Relaxed point defects in Zr3Cu3O (Fd-3m)

Each is one defect in a periodic cell, named by the atoms that it adds and removes. Nearby atoms may have rearranged, and its site needn't be the most stable one. Unless it was free, the lattice is the bulk crystal's, which may come from another functional.

One interstitial H atom (Cu48HO16Zr48), relaxed in r2SCAN with the lattice free:
113
Lattice="0 0 -11.8311 11.8311 0 0 0 -11.8311 0" pbc="T T T"
Cu 2.951 -8.881 -11.83
O 8.871 -8.879 -11.829
Cu 5.914 -5.922 -11.83
O 11.825 -5.924 -11.829
Cu 8.869 -2.967 -11.83
Cu 11.828 -0.005 -11.83
Cu 2.429 -11.313 -11.307
Cu 0.525 -9.409 -11.302
Cu 8.34 -5.394 -11.302
Cu 6.437 -3.49 -11.307
Zr 10.348 -7.402 -10.983
Zr 4.433 -1.486 -10.957
Zr 5.076 -10.36 -10.354
Zr 9.697 -10.364 -10.358
Zr 7.385 -8.053 -10.358
Zr 1.48 -6.75 -10.358
Zr 3.789 -4.443 -10.354
Zr 10.999 -4.439 -10.358
Zr 1.475 -2.129 -10.354
Zr 7.39 -0.843 -10.354
Zr 4.433 -7.402 -9.698
Zr 10.348 -1.486 -9.698
Cu 0.525 -11.308 -9.403
Cu 2.423 -9.409 -9.403
Cu 6.442 -5.394 -9.403
Cu 8.34 -3.495 -9.403
O 5.915 -8.879 -8.873
Cu 11.827 -8.881 -8.875
O 2.951 -5.924 -8.873
Cu 8.869 -5.922 -8.875
Cu 5.914 -2.967 -8.875
O 11.825 -2.968 -8.873
Cu 2.951 -0.005 -8.875
O 8.871 -0.004 -8.873
Cu 9.398 -8.352 -8.346
Cu 11.299 -6.451 -8.346
Cu 3.484 -2.435 -8.34
Cu 5.381 -0.537 -8.34
Zr 7.385 -10.364 -8.047
Zr 1.48 -4.439 -8.047
Zr 10.348 -10.989 -7.396
Zr 4.433 -9.704 -7.396
Zr 2.105 -7.402 -7.396
Zr 6.76 -7.402 -7.396
Zr 4.433 -5.099 -7.396
Zr 10.348 -3.814 -7.396
Zr 0.82 -1.486 -7.396
Zr 8.046 -1.486 -7.396
Zr 1.48 -10.364 -6.744
Zr 7.385 -4.439 -6.744
Cu 5.381 -2.435 -6.452
Cu 3.484 -0.537 -6.452
Cu 11.299 -8.352 -6.445
Cu 9.398 -6.451 -6.445
O 2.951 -8.879 -5.918
Cu 8.869 -8.881 -5.917
O 5.915 -5.924 -5.918
Cu 11.827 -5.922 -5.917
Cu 2.951 -2.967 -5.916
O 8.871 -2.968 -5.918
Cu 5.914 -0.005 -5.916
O 11.825 -0.004 -5.918
Cu 8.34 -11.308 -5.388
Cu 6.442 -9.409 -5.388
Cu 2.423 -5.394 -5.388
Cu 0.525 -3.495 -5.388
Zr 4.433 -7.402 -5.093
Zr 10.348 -1.486 -5.093
Zr 3.789 -10.36 -4.437
Zr 10.999 -10.364 -4.433
Zr 1.48 -8.053 -4.433
Zr 7.385 -6.75 -4.433
Zr 5.076 -4.443 -4.437
Zr 9.697 -4.439 -4.433
Zr 7.39 -2.129 -4.437
Zr 1.475 -0.843 -4.437
Zr 10.348 -7.402 -3.808
Zr 4.433 -1.486 -3.834
Cu 6.437 -11.313 -3.484
Cu 8.34 -9.409 -3.489
Cu 0.525 -5.394 -3.489
Cu 2.429 -3.49 -3.484
Cu 5.914 -8.881 -2.961
O 11.825 -8.879 -2.962
Cu 2.951 -5.922 -2.961
O 8.871 -5.924 -2.962
Cu 11.828 -2.967 -2.961
Cu 8.869 -0.005 -2.961
O 5.902 -2.955 -2.949
O 2.963 -0.017 -2.949
Cu 3.484 -8.346 -2.429
Cu 5.381 -6.458 -2.429
Cu 9.404 -2.435 -2.429
Cu 11.292 -0.537 -2.429
Zr 1.475 -10.36 -2.123
Zr 7.39 -4.443 -2.123
Zr 4.433 -10.963 -1.48
Zr 10.348 -9.704 -1.48
Zr 0.82 -7.402 -1.48
Zr 8.046 -7.402 -1.48
Zr 10.348 -5.099 -1.48
Zr 4.433 -3.84 -1.48
Zr 2.078 -1.486 -1.48
H 4.433 -1.486 -1.48
Zr 6.787 -1.486 -1.48
Zr 7.39 -10.36 -0.837
Zr 1.475 -4.443 -0.837
Cu 5.381 -8.346 -0.531
Cu 3.484 -6.458 -0.531
Cu 11.292 -2.435 -0.531
Cu 9.404 -0.537 -0.531
O 2.963 -2.955 -0.011
O 5.902 -0.017 -0.011
